Relaxed structures: In0.4375Ga0.5625As/In0.3125Al0.6875As on In0.375Al0.625As(001)

Each layer is strained to the substrate's lattice, and an alloy is one quasirandom cell.

A superlattice of the two layers (Al15As48Ga14In19), relaxed in r2SCAN:
96
Lattice="8.235 0 0 0 8.235 0 0 0 34.8585" pbc="T T T"
Ga 4.111 4.151 0.799
In 8.227 4.154 0.809
Ga 4.111 8.199 0.826
In 8.228 8.195 0.771
As 6.089 0.003 2.3
As 6.061 4.117 2.282
As 2.16 4.221 2.25
As 2.134 8.133 2.268
In 2.1 2.072 3.719
Ga 6.116 2.074 3.684
Ga 2.108 6.164 3.704
Ga 6.123 6.164 3.668
As 8.222 6.095 4.992
As 8.112 2.154 5.101
As 4.129 6.178 5.125
As 4.228 2.054 5.234
Ga 4.15 4.151 6.537
Ga 8.184 4.161 6.514
Ga 4.161 8.198 6.546
In 8.193 8.206 6.539
As 2.058 4.121 7.84
As 2.167 0.003 7.933
As 6.158 4.226 7.966
As 6.067 8.135 8.057
In 2.128 2.086 9.484
In 6.121 2.084 9.489
In 2.116 6.154 9.481
Ga 6.12 6.16 9.483
As 8.128 6.182 10.853
As 0.006 2.049 10.97
As 4.228 6.156 11.056
As 4.127 2.071 11.175
Ga 4.164 4.149 12.502
In 8.192 4.154 12.47
Ga 4.162 8.196 12.488
In 8.194 8.194 12.5
As 2.151 4.224 13.876
As 2.171 8.128 13.904
As 6.086 4.116 14.023
As 6.064 8.233 14.047
Ga 2.119 6.16 15.348
In 2.112 2.073 15.355
Ga 6.111 2.071 15.419
Ga 6.119 6.16 15.407
As 0.027 6.174 16.655
As 8.151 2.056 16.766
As 4.09 6.075 16.83
As 4.191 2.156 16.94
In 0.016 4.152 18.311
In 0.018 8.196 18.302
Al 4.107 4.149 18.36
In 4.101 8.199 18.357
As 6.092 4.233 19.785
As 2.145 4.117 19.869
As 6.194 8.129 19.874
As 2.044 0.003 19.958
Al 2.069 2.075 21.291
In 6.17 2.083 21.276
Al 2.069 6.161 21.282
Al 6.17 6.16 21.276
As 8.224 6.161 22.649
As 4.132 6.175 22.661
As 0.095 2.067 22.758
As 4.024 2.059 22.771
Al 4.122 4.147 24.071
Al 8.233 4.144 24.072
Al 4.122 8.204 24.074
Al 8.233 8.202 24.074
As 2.06 4.226 25.393
As 2.069 8.127 25.418
As 6.178 4.115 25.458
As 6.167 8.234 25.482
In 2.077 2.073 26.867
Al 6.165 2.073 26.87
Al 2.072 6.161 26.865
Al 6.166 6.16 26.861
As 4.109 6.075 28.249
As 0.012 6.172 28.19
As 8.139 2.058 28.304
As 4.22 2.156 28.363
In 0.011 4.151 29.843
Al 4.119 4.151 29.79
In 0.013 8.196 29.835
In 4.114 8.2 29.783
As 2.191 4.118 31.336
As 6.056 4.231 31.272
As 2.091 0.003 31.429
As 6.156 8.129 31.364
Al 2.123 2.078 32.762
In 6.118 2.083 32.767
Al 2.118 6.16 32.753
Al 6.122 6.158 32.762
As 8.23 6.152 34.006
As 0.105 2.077 34.123
As 4.127 6.179 34.223
As 4.018 2.055 34.336
